Relaxed structures: I4/mcm TlInTe2(100) on P-3m1 BaMg2P2(0001)

1 cell of TlInTe2(100) on 4 of BaMg2P2(0001), with [001] along [1-100]; the film is strained by +4.2% and +1.9% in the plane and −2.1% along its normal. The learned potential PET-MAD placed the film on the substrate, for up to three pairs of terminations. DFT then relaxed up to 6 Å on each side of the interface, with the rest of the substrate held and the rest of the film rigid, and the same atoms of each slab alone.

The interface (12 Ba, 12 In, 24 Mg, 24 P, 24 Te and 12 Tl atoms), relaxed in r2SCAN+rVV10:
108
Lattice="0 7.5345 0 -8.7 0 0 0 0 60.48" pbc="T T F"
Mg -6.531 1.257 6.516
Mg -2.181 1.257 6.516
Mg -4.356 5.025 6.516
Mg -0.006 5.025 6.516
P -4.354 2.511 7.068
P -0.004 2.511 7.068
P -6.529 6.279 7.068
P -2.179 6.279 7.068
Ba -8.699 0.003 9.249
Ba -4.349 0.003 9.249
Ba -6.524 3.77 9.249
Ba -2.174 3.77 9.249
P -6.525 1.256 11.334
P -2.175 1.256 11.334
P -4.35 5.023 11.334
P 0 5.023 11.334
Mg -4.35 2.511 12.093
Mg 0 2.511 12.093
Mg -6.525 6.279 12.093
Mg -2.175 6.279 12.093
Mg -6.525 1.256 13.95
Mg -2.175 1.256 13.95
Mg -4.35 5.023 13.95
Mg 0 5.023 13.95
P -4.35 2.511 14.709
P 0 2.511 14.709
P -6.525 6.279 14.709
P -2.175 6.279 14.709
Ba -4.35 0 16.811
Ba 0 0 16.811
Ba -6.525 3.767 16.811
Ba -2.175 3.767 16.811
P -6.525 1.256 18.912
P -2.175 1.256 18.912
P -4.35 5.023 18.912
P 0 5.023 18.912
Mg -4.35 2.511 19.671
Mg 0 2.511 19.671
Mg -6.525 6.279 19.671
Mg -2.175 6.279 19.671
Mg -6.525 1.256 21.529
Mg -2.175 1.256 21.529
Mg -4.35 5.023 21.529
Mg 0 5.023 21.529
P -4.35 2.511 22.287
P 0 2.511 22.287
P -6.525 6.279 22.287
P -2.175 6.279 22.287
Ba -8.693 0.011 24.407
Ba -2.163 3.749 24.397
Ba -6.531 3.778 24.407
Ba -4.36 7.517 24.397
P -6.515 1.265 26.504
P -0.007 5.033 26.507
P -2.18 1.237 26.588
P -4.343 5.004 26.584
Mg -4.354 2.494 27.118
Mg -2.169 6.261 27.119
Mg -8.673 2.524 27.202
Mg -6.549 6.292 27.201
Te -0.512 2.723 30.036
Te -5.973 6.492 30.029
In -7.612 0.817 31.389
In -7.568 4.585 31.387
Tl -3.211 0.817 31.552
Tl -3.27 4.586 31.557
Te -6.021 2.685 32.898
Te -0.459 6.45 32.9
Te -1.718 2.699 34.081
Te -4.762 6.45 34.083
Tl -7.597 0.811 35.593
In -3.242 0.809 35.576
Tl -7.592 4.578 35.589
In -3.237 4.574 35.607
Te -4.76 2.68 37.084
Te -1.718 6.477 37.081
Te -0.409 2.677 38.281
Te -6.068 6.473 38.277
In -7.587 0.807 39.786
Tl -3.242 0.811 39.768
In -7.592 4.576 39.756
Tl -3.247 4.578 39.772
Te -6.068 2.709 41.261
Te -0.41 6.447 41.263
Te -1.718 2.706 42.456
Te -4.759 6.444 42.46
In -3.242 0.809 43.935
Tl -7.592 4.578 43.948
Tl -7.597 0.811 43.951
In -3.237 4.574 43.965
Te -4.76 2.68 45.442
Te -1.718 6.477 45.44
Te -0.409 2.677 46.639
Te -6.068 6.473 46.635
In -7.587 0.807 48.144
Tl -3.242 0.811 48.127
In -7.592 4.576 48.114
Tl -3.247 4.578 48.131
Te -6.066 2.705 49.622
Te -0.415 6.453 49.622
Te -1.708 2.698 50.939
Te -4.781 6.462 50.934
Tl -7.595 0.83 52.159
Tl -7.597 4.599 52.164
In -3.253 0.816 52.457
In -3.25 4.58 52.462
Te -4.828 2.697 53.837
Te -1.68 6.469 53.835

The strained slab of I4/mcm TlInTe2(100) alone (12 In, 24 Te and 12 Tl atoms), relaxed in r2SCAN+rVV10:
48
Lattice="0 7.5345 0 -8.7 0 0 0 0 38.4" pbc="T T F"
Te -0.431 2.727 7.243
Te -6.053 6.497 7.243
In -7.635 0.815 8.655
In -7.549 4.581 8.652
Tl -3.435 0.614 8.896
Tl -3.048 4.386 8.896
Te -6.048 2.672 10.194
Te -0.429 6.437 10.198
Te -1.703 2.688 11.452
Te -4.765 6.439 11.455
Tl -7.59 0.798 12.945
In -3.236 0.796 12.928
Tl -7.585 4.565 12.941
In -3.23 4.562 12.958
Te -4.753 2.667 14.435
Te -1.712 6.464 14.433
Te -0.402 2.664 15.632
Te -6.061 6.46 15.628
In -7.58 0.794 17.137
Tl -3.236 0.798 17.12
In -7.586 4.563 17.107
Tl -3.24 4.565 17.124
Te -6.061 2.696 18.612
Te -0.403 6.434 18.615
Te -1.712 2.693 19.808
Te -4.752 6.432 19.811
Tl -7.59 0.798 21.303
In -3.236 0.796 21.286
Tl -7.585 4.565 21.299
In -3.23 4.562 21.317
Te -4.753 2.667 22.794
Te -1.712 6.464 22.791
Te -0.402 2.664 23.991
Te -6.061 6.46 23.987
In -7.58 0.794 25.496
Tl -3.236 0.798 25.478
In -7.586 4.563 25.466
Tl -3.24 4.565 25.482
Te -6.059 2.692 26.973
Te -0.408 6.44 26.973
Te -1.702 2.685 28.291
Te -4.774 6.449 28.286
Tl -7.588 0.817 29.511
Tl -7.591 4.586 29.515
In -3.246 0.803 29.809
In -3.243 4.567 29.813
Te -4.821 2.685 31.188
Te -1.673 6.456 31.186
